Relaxed point defects in GeS2 (P21/c)

Each is one defect in a periodic cell, named by the atoms that it adds and removes. Nearby atoms may have rearranged, and its site needn't be the most stable one. Unless it was free, the lattice is the bulk crystal's, which may come from another functional.

V in place of one Ge atom (Ge31S64V, charge +1), relaxed in HSE06:
96
Lattice="6.5523 0 11.4484 6.886 0 -11.4385 0 16.1224 0" pbc="T T T"
S 7.359 5.352 -10.287
S 7.976 10.931 -8.994
Ge 5.695 4.958 -8.868
Ge 5.791 10.536 -8.897
Ge 7.997 13.033 -8.293
Ge 7.902 2.472 -8.248
S 5.715 2.862 -8.157
S 9.04 4.139 -7.283
S 8.318 0.603 -7.119
S 5.631 6.306 -7.114
S 5.005 9.884 -6.915
S 6.319 13.417 -6.884
S 3.981 2.701 -4.605
S 7.308 2.742 -4.596
S 10.712 2.704 -4.597
S 8.681 6.345 -4.501
S 5.336 15.532 -4.315
S 7.9 9.682 -4.239
S 4.568 12.004 -4.146
Ge 2.307 8.095 -3.394
S 11.148 8.439 -3.421
S 4.497 8.487 -3.438
V 9.009 8.059 -3.316
S 7.897 13.202 -3.287
Ge 2.288 2.436 -3.185
Ge 9.002 2.438 -3.221
Ge 5.625 3.098 -3.195
Ge 5.708 13.658 -3.182
S 5.65 5.256 -2.562
Ge 7.818 5.588 -2.494
Ge 4.496 10.507 -2.528
Ge 11.24 10.505 -2.517
Ge 7.871 11.144 -2.511
Ge 11.181 0.024 -2.336
Ge 4.516 0.053 -2.343
S 2.33 0.417 -2.272
S 8.994 0.445 -2.266
S 2.289 3.951 -1.579
S 9.025 3.983 -1.6
S 12.261 1.734 -1.394
S 5.583 1.797 -1.416
S 1.497 7.462 -1.419
S 8.269 7.472 -1.364
S 4.963 14.326 -1.195
S 11.586 14.279 -1.205
S 6.203 10.731 -1.129
S 9.525 10.679 -1.12
S 2.801 10.765 -1.126
S 3.889 5.374 1.143
S 1.812 1.833 1.213
S 8.521 1.826 1.208
S 7.197 5.355 1.177
S 10.598 5.366 1.16
S 5.213 8.666 1.418
S 11.932 8.658 1.426
S 1.165 14.384 1.396
S 7.881 14.373 1.407
S 4.474 12.182 1.577
S 11.19 12.174 1.574
S 4.437 15.715 2.274
S 11.153 15.708 2.264
Ge 2.249 16.093 2.342
Ge 8.966 16.089 2.34
Ge 2.175 5.628 2.527
S 7.804 10.924 2.472
Ge 5.517 4.954 2.582
Ge 8.897 5.622 2.564
Ge 5.618 10.538 2.555
Ge 7.731 2.469 3.189
Ge 7.829 13.031 3.163
Ge 4.455 13.694 3.186
Ge 11.172 13.69 3.182
S 5.542 2.855 3.279
S 2.195 7.651 3.44
Ge 4.386 8.022 3.382
Ge 11.11 8.029 3.399
S 8.921 7.652 3.458
S 8.867 4.117 4.173
S 8.15 0.597 4.315
S 5.459 6.309 4.33
S 4.814 9.875 4.526
S 2.746 13.441 4.58
S 6.15 13.418 4.572
S 9.471 13.441 4.586
S 7.136 2.684 6.882
S 8.446 6.238 6.917
S 7.797 9.816 7.109
S 5.091 15.502 7.122
S 4.358 11.965 7.284
S 7.684 13.246 8.18
Ge 5.466 3.076 8.289
Ge 5.502 13.637 8.259
Ge 7.672 5.582 8.901
Ge 7.725 11.145 8.872
S 5.489 5.173 9.003
S 6.057 10.703 10.29

V in place of one Ge atom (Ge31S64V, atomic moments summing to 1 μB), relaxed in HSE06:
96
Lattice="6.5523 0 11.4484 6.886 0 -11.4385 0 16.1224 0" pbc="T T T"
S 7.347 5.329 -10.284
S 7.951 10.935 -9.029
Ge 5.677 4.948 -8.866
Ge 5.768 10.523 -8.923
Ge 7.982 13.03 -8.311
Ge 7.896 2.479 -8.227
S 5.705 2.849 -8.161
S 8.99 4.159 -7.247
S 8.315 0.598 -7.113
S 5.633 6.307 -7.12
S 4.985 9.876 -6.941
S 6.298 13.403 -6.91
S 3.975 2.687 -4.588
S 7.292 2.666 -4.594
S 10.698 2.677 -4.583
S 8.791 6.46 -4.328
S 7.789 9.677 -4.302
S 5.307 15.532 -4.315
S 4.573 12.014 -4.134
S 11.322 8.414 -3.5
Ge 2.322 8.118 -3.354
S 4.513 8.485 -3.39
S 7.925 13.272 -3.273
Ge 2.278 2.448 -3.179
Ge 8.982 2.428 -3.199
Ge 5.634 3.121 -3.188
Ge 5.725 13.669 -3.177
V 9.1 8.28 -3.1
Ge 11.373 10.434 -2.664
Ge 7.853 11.147 -2.679
S 5.671 5.239 -2.551
Ge 7.868 5.629 -2.483
Ge 4.541 10.519 -2.506
Ge 11.189 0.023 -2.344
Ge 4.503 0.063 -2.34
S 2.314 0.429 -2.257
S 9.005 0.405 -2.283
S 8.965 3.912 -1.569
S 2.247 3.961 -1.573
S 12.271 1.731 -1.397
S 5.573 1.793 -1.416
S 1.474 7.47 -1.398
S 9.522 10.416 -1.379
S 8.237 7.395 -1.23
S 6.258 10.831 -1.153
S 4.959 14.334 -1.197
S 11.62 14.276 -1.222
S 2.839 10.788 -1.108
S 1.814 1.846 1.231
S 8.49 1.825 1.228
S 3.878 5.327 1.168
S 7.166 5.311 1.205
S 10.583 5.35 1.16
S 5.22 8.648 1.413
S 11.919 8.644 1.403
S 1.156 14.395 1.388
S 7.867 14.37 1.401
S 4.475 12.177 1.566
S 11.156 12.158 1.553
S 11.133 15.701 2.249
S 4.426 15.705 2.274
Ge 2.241 16.099 2.346
Ge 8.946 16.085 2.344
Ge 2.158 5.62 2.538
Ge 5.611 10.523 2.543
S 7.796 10.917 2.459
Ge 5.5 4.934 2.623
Ge 8.88 5.604 2.563
Ge 7.72 2.462 3.22
Ge 7.815 13.019 3.151
Ge 4.444 13.681 3.179
Ge 11.151 13.677 3.156
S 5.532 2.841 3.346
S 2.18 7.66 3.402
Ge 4.371 8.017 3.377
Ge 11.101 8.013 3.38
S 8.912 7.637 3.45
S 8.871 4.11 4.187
S 8.152 0.582 4.331
S 5.428 6.309 4.353
S 4.804 9.875 4.515
S 2.73 13.427 4.567
S 6.144 13.416 4.563
S 9.461 13.428 4.571
S 7.127 2.69 6.888
S 8.447 6.272 6.938
S 7.845 9.856 7.137
S 5.128 15.521 7.12
S 4.411 12.009 7.242
S 7.742 13.287 8.17
Ge 5.551 13.65 8.243
Ge 5.447 3.082 8.291
Ge 7.642 5.601 8.905
Ge 7.773 11.195 8.895
S 5.46 5.186 8.983
S 6.061 10.83 10.272

V in place of one Ge atom (Ge31S64V, charge -1, atomic moments summing to 1.8 μB), loosely relaxed in HSE06:
96
Lattice="6.5523 0 11.4484 6.886 0 -11.4385 0 16.1224 0" pbc="T T T"
S 7.347 5.333 -10.271
S 7.935 10.938 -9.043
Ge 5.661 4.953 -8.87
Ge 5.75 10.524 -8.94
Ge 7.97 13.024 -8.305
Ge 7.882 2.484 -8.216
S 5.688 2.849 -8.171
S 8.952 4.16 -7.217
S 8.293 0.595 -7.104
S 5.63 6.313 -7.124
S 4.958 9.876 -6.965
S 6.285 13.4 -6.908
S 7.274 2.587 -4.562
S 10.696 2.649 -4.592
S 3.982 2.699 -4.574
S 8.715 6.347 -4.387
S 7.778 9.727 -4.358
S 5.277 15.521 -4.312
S 4.567 12.009 -4.12
S 4.552 8.461 -3.363
Ge 2.357 8.128 -3.346
Ge 8.988 2.424 -3.18
Ge 2.277 2.461 -3.183
Ge 5.642 3.12 -3.152
S 7.915 13.303 -3.239
Ge 5.722 13.662 -3.168
V 9.118 8.309 -3.064
Ge 11.394 10.412 -2.72
Ge 7.873 11.136 -2.741
Ge 7.906 5.652 -2.52
Ge 4.577 10.505 -2.495
S 5.684 5.19 -2.449
Ge 4.474 0.06 -2.343
Ge 11.225 0.05 -2.341
S 2.282 0.436 -2.268
S 9.038 0.386 -2.275
S 8.947 3.881 -1.558
S 2.202 3.964 -1.57
S 5.558 1.758 -1.395
S 12.312 1.764 -1.406
S 1.469 7.48 -1.405
S 9.548 10.424 -1.422
S 8.233 7.334 -1.169
S 6.292 10.856 -1.165
S 4.911 14.328 -1.201
S 11.679 14.315 -1.208
S 2.867 10.778 -1.098
S 10.582 5.352 1.138
S 1.816 1.841 1.249
S 8.478 1.82 1.236
S 3.861 5.298 1.191
S 7.141 5.295 1.201
S 5.212 8.636 1.423
S 11.912 8.646 1.386
S 1.145 14.394 1.396
S 7.85 14.376 1.396
S 11.15 12.171 1.534
S 4.478 12.183 1.567
S 4.418 15.705 2.302
S 11.127 15.701 2.253
Ge 8.938 16.081 2.349
S 7.789 10.926 2.443
Ge 2.231 16.092 2.364
Ge 8.87 5.607 2.529
Ge 5.604 10.516 2.54
Ge 5.495 4.932 2.641
Ge 2.15 5.619 2.567
Ge 7.806 13.022 3.145
Ge 7.72 2.465 3.231
Ge 4.431 13.671 3.193
Ge 11.142 13.672 3.152
S 5.535 2.842 3.379
S 8.899 7.641 3.423
S 2.174 7.664 3.42
Ge 4.366 8.012 3.395
Ge 11.091 8.006 3.359
S 8.874 4.124 4.17
S 8.158 0.582 4.339
S 5.431 6.307 4.372
S 4.81 9.879 4.516
S 2.717 13.406 4.578
S 6.143 13.416 4.564
S 9.453 13.42 4.57
S 7.134 2.716 6.874
S 8.469 6.285 6.942
S 7.904 9.875 7.133
S 5.175 15.54 7.131
S 4.435 12.062 7.243
S 4.491 8.456 7.824
S 7.78 13.289 8.176
Ge 5.44 3.103 8.267
Ge 5.59 13.663 8.256
S 5.441 5.215 8.931
Ge 7.625 5.617 8.892
Ge 7.803 11.195 8.904
S 6.069 10.85 10.242
